Relaxed structures: F-43m ZnSe(110) on R-3m NaHoS2(10-14)

4 cells of ZnSe(110) on 3 of NaHoS2(10-14), with [1-10] along [20-2-1]; the film is strained by +4.5% and −0.2% in the plane and −1.8% along its normal. The learned potential PET-MAD placed the film on the substrate, for up to three pairs of terminations. DFT then relaxed up to 6 Å on each side of the interface, with the rest of the substrate held and the rest of the film rigid, and the same atoms of each slab alone.

The interface (21 Ho, 21 Na, 42 S, 40 Se and 40 Zn atoms), relaxed in r2SCAN+rVV10:
164
Lattice="0 7.9703 0 -11.7973 0 0 0 0 50.4" pbc="T T F"
S -9.828 6.377 6.506
S -5.896 6.377 6.506
S -1.964 6.377 6.506
Na -11.794 4.295 6.633
Na -7.862 4.295 6.633
Na -3.929 4.295 6.633
S -9.831 2.114 6.713
S -5.898 2.114 6.713
S -1.966 2.114 6.713
Ho -11.796 0.184 6.797
Ho -7.863 0.184 6.797
Ho -3.931 0.184 6.797
S -7.865 0.345 9.443
S -3.932 0.345 9.443
S 0 0.345 9.443
Ho -9.831 2.267 9.444
Ho -5.899 2.267 9.444
Ho -1.966 2.267 9.444
Na -9.832 6.213 9.434
Na -5.9 6.213 9.434
Na -1.968 6.213 9.434
S -7.866 4.143 9.535
S -3.934 4.143 9.535
S -0.001 4.143 9.535
S -9.831 2.31 12.208
S -5.899 2.31 12.208
S -1.966 2.31 12.208
Na -7.865 0.209 12.283
Na -3.932 0.209 12.283
Na 0 0.209 12.283
Ho -7.865 4.194 12.283
Ho -3.932 4.194 12.283
Ho 0 4.194 12.283
S -9.831 6.079 12.359
S -5.899 6.079 12.359
S -1.966 6.079 12.359
S -7.865 4.25 15.007
S -3.932 4.25 15.007
S 0 4.25 15.007
Na -9.831 2.15 15.082
Na -5.899 2.15 15.082
Na -1.966 2.15 15.082
Ho -9.831 6.135 15.082
Ho -5.899 6.135 15.082
Ho -1.966 6.135 15.082
S -7.865 0.049 15.157
S -3.932 0.049 15.157
S 0 0.049 15.157
S -9.831 6.191 17.806
S -5.899 6.191 17.806
S -1.966 6.191 17.806
Ho -7.865 0.105 17.881
Ho -3.932 0.105 17.881
Ho 0 0.105 17.881
Na -7.865 4.09 17.881
Na -3.932 4.09 17.881
Na 0 4.09 17.881
S -9.831 1.989 17.956
S -5.899 1.989 17.956
S -1.966 1.989 17.956
S -11.786 0.168 20.587
S -7.855 0.155 20.639
S -3.954 0.166 20.592
Na -1.974 6.03 20.619
Ho -9.824 2.019 20.722
Ho -1.978 2.035 20.66
Ho -5.899 2.062 20.735
S -11.762 3.921 20.68
S -3.954 3.927 20.738
Na -9.832 6.048 20.712
Na -5.882 6.027 20.709
S -7.877 3.943 20.893
S -1.909 2.116 23.308
Ho -0.084 4.064 23.286
S -1.947 5.861 23.331
Na -3.856 7.956 23.403
S -9.931 2.127 23.511
S -5.859 2.139 23.475
Ho -3.823 4.014 23.463
Na -0.112 7.937 23.497
Na -7.769 7.953 23.538
Ho -7.836 3.995 23.629
S -9.928 5.865 23.639
S -5.81 5.817 24.028
Zn -9.924 5.972 26.062
Se -3.09 7.877 26.139
Zn -9.937 1.93 26.219
Se -3.173 3.975 26.246
Zn -4.659 5.982 26.161
Se -8.59 7.954 26.232
Se -8.618 3.932 26.352
Zn -4.237 1.889 26.662
Se -11.793 1.94 27.889
Se -11.732 5.939 27.864
Zn -1.414 3.973 28.006
Zn -1.474 7.883 27.968
Se -5.919 5.967 28.236
Se -5.951 1.933 28.302
Zn -7.386 7.913 28.289
Zn -7.276 3.972 28.35
Zn -10.384 1.95 29.984
Se -2.868 3.948 30.031
Zn -10.377 5.934 29.983
Se -2.862 7.926 30.037
Zn -4.314 1.946 30.127
Se -8.924 3.941 30.13
Zn -4.325 5.944 30.09
Se -8.937 7.929 30.14
Se -11.783 1.951 32.019
Se -5.884 1.951 32.019
Zn -7.341 3.943 32.02
Zn -1.442 3.943 32.02
Se -11.783 5.936 32.019
Se -5.884 5.936 32.019
Zn -7.341 7.929 32.02
Zn -1.442 7.929 32.02
Zn -10.29 1.951 33.98
Zn -4.392 1.951 33.98
Se -8.833 3.943 33.979
Se -2.935 3.943 33.979
Zn -10.29 5.936 33.98
Zn -4.392 5.936 33.98
Se -8.833 7.928 33.979
Se -2.935 7.928 33.979
Se -11.783 1.951 35.939
Se -5.884 1.951 35.939
Zn -7.341 3.943 35.939
Zn -1.442 3.943 35.939
Se -11.783 5.936 35.939
Se -5.884 5.936 35.939
Zn -7.341 7.929 35.939
Zn -1.442 7.929 35.939
Zn -10.29 1.951 37.899
Zn -4.392 1.951 37.899
Se -8.833 3.943 37.899
Se -2.935 3.943 37.899
Zn -10.29 5.936 37.899
Zn -4.392 5.936 37.899
Se -8.833 7.928 37.899
Se -2.935 7.928 37.899
Zn -7.334 3.949 39.833
Zn -1.435 3.949 39.833
Zn -7.334 7.934 39.833
Zn -1.435 7.934 39.833
Se -11.767 1.956 39.868
Se -5.868 1.956 39.868
Se -11.767 5.941 39.868
Se -5.868 5.941 39.868
Se -8.837 3.951 41.804
Se -2.939 3.951 41.804
Se -8.837 7.937 41.804
Se -2.939 7.937 41.804
Zn -10.299 1.96 41.887
Zn -4.401 1.96 41.887
Zn -10.299 5.945 41.887
Zn -4.401 5.945 41.887
Zn -6.93 3.953 43.262
Zn -1.032 3.953 43.262
Zn -6.93 7.938 43.262
Zn -1.032 7.938 43.262
Se -11.685 1.96 43.888
Se -5.786 1.96 43.888
Se -11.685 5.945 43.888
Se -5.786 5.945 43.888

The strained slab of F-43m ZnSe(110) alone (40 Se and 40 Zn atoms), relaxed in r2SCAN+rVV10:
80
Lattice="0 7.9703 0 -11.7973 0 0 0 0 32" pbc="T T F"
Se -8.734 3.948 7.07
Se -2.836 3.948 7.073
Se -8.734 7.933 7.071
Se -2.836 7.934 7.071
Zn -9.877 1.956 7.698
Zn -3.978 1.956 7.697
Zn -9.877 5.941 7.698
Zn -3.977 5.941 7.698
Zn -7.348 3.948 9.072
Zn -1.449 3.947 9.072
Zn -7.348 7.932 9.073
Zn -1.45 7.932 9.072
Se -11.786 1.954 9.157
Se -5.887 1.954 9.156
Se -11.785 5.939 9.156
Se -5.887 5.939 9.156
Zn -10.281 1.951 11.126
Zn -4.383 1.952 11.126
Se -8.816 3.943 11.091
Se -2.917 3.943 11.092
Zn -10.281 5.937 11.126
Zn -4.383 5.936 11.126
Se -8.816 7.929 11.092
Se -2.916 7.93 11.091
Se -11.784 1.946 13.061
Se -5.885 1.946 13.061
Zn -7.342 3.939 13.061
Zn -1.443 3.939 13.061
Se -11.784 5.931 13.061
Se -5.885 5.931 13.061
Zn -7.342 7.924 13.061
Zn -1.443 7.924 13.061
Zn -10.291 1.946 15.021
Zn -4.393 1.946 15.021
Se -8.834 3.938 15.021
Se -2.936 3.938 15.021
Zn -10.291 5.931 15.021
Zn -4.393 5.931 15.021
Se -8.834 7.924 15.021
Se -2.936 7.924 15.021
Se -11.784 1.946 16.98
Se -5.885 1.946 16.98
Zn -7.342 3.939 16.981
Zn -1.443 3.939 16.981
Se -11.784 5.931 16.98
Se -5.885 5.931 16.98
Zn -7.342 7.924 16.981
Zn -1.443 7.924 16.981
Zn -10.291 1.946 18.941
Zn -4.393 1.946 18.941
Se -8.834 3.938 18.94
Se -2.936 3.938 18.94
Zn -10.291 5.931 18.941
Zn -4.393 5.931 18.941
Se -8.834 7.924 18.94
Se -2.936 7.924 18.94
Se -11.768 1.951 20.909
Se -5.869 1.951 20.909
Zn -7.335 3.944 20.875
Zn -1.436 3.944 20.875
Se -11.768 5.936 20.909
Se -5.869 5.936 20.909
Zn -7.335 7.929 20.875
Zn -1.436 7.929 20.875
Se -8.838 3.947 22.845
Se -2.939 3.947 22.845
Se -8.838 7.932 22.845
Se -2.939 7.932 22.845
Zn -10.3 1.955 22.928
Zn -4.401 1.955 22.928
Zn -10.3 5.94 22.928
Zn -4.401 5.94 22.928
Zn -6.931 3.948 24.304
Zn -1.032 3.948 24.304
Zn -6.931 7.933 24.304
Zn -1.032 7.933 24.304
Se -11.685 1.955 24.93
Se -5.787 1.955 24.93
Se -11.685 5.94 24.93
Se -5.787 5.94 24.93
